Na5LiTePo2 (Imm2)

Na5LiTePo2 was built from Na6SePo2 (Immm; itself a constructed crystal) by replacing Se by Te, then replacing 16.7% of the Na by Li in an ordered pattern.

Method
We optimised the atoms and lattice with plane-wave r2SCAN in our DFT code, keeping the symmetry. For comparison we relaxed it with PBEsol (our DFT code) and the machine-learned potential PET-MAD-S 1.6.

Computing times, on virtual CPUs of a shared AMD EPYC server
Method | k-points | One run
r2SCAN (our DFT code) | 5×5×5 | 1.7 min on 1 CPU
PBEsol (our DFT code) | 5×5×5 | 1.7 min on 1 CPU
HSE06 (VASP) | 3×3×3 | not given
PET-MAD-S 1.6 | n/a | under 1 s on 1 CPU
One run is the wall time to compute the 9-atom cell from scratch, at fixed geometry with those k-points, plus any analysis of its bands, orbitals and charges, which differs between methods.

Spin-orbit coupling is left out of the properties listed below, though the crystal holds Te. Spin-orbit coupling splits the 6p bands of Po by 2 eV or more, so the gaps, masses and densities of states of a method without it are rough.

Structure
The crystal is orthorhombic (Imm2). Its primitive cell in extended XYZ format, in Å:
9
Lattice="-5.1639 0 0 0 7.295 0 2.582 -3.6475 -7.7171" pbc="T T T"
Li 0 1.812 0
Na 0 5.357 0
Na -2.582 5.469 -2.515
Na 0 -1.772 -5.149
Na -2.582 1.875 -2.568
Na 0 1.821 -5.202
Te -2.582 3.543 0
Po -2.582 3.714 -5.237
Po 0 0.066 -2.48

Properties
Property | r2SCAN | PBEsol | PET-MAD-S 1.6
Band gap (eV) | 2.14 | 1.52 | n/a
Formation energy (eV/atom) | −1.013 | −0.800 | −1.028
Volume per atom (Å³) | 32.30 | 31.80 | 32.00
Mean static permittivity | 8.4 | 9.2 | n/a
Bulk modulus (GPa) | n/a | 19 | 18
Harmonic-mean electron mass (m_e) | 0.197 | 0.163 | n/a

In r2SCAN the gap is direct; the valence edge is mainly Po p.

Stability
At 0 K, r2SCAN finds no imaginary vibration at the zone centre. Its r2SCAN energy of mixing from Na6TePo2 and Li6TePo2 in the Immm structure is +17 meV/atom.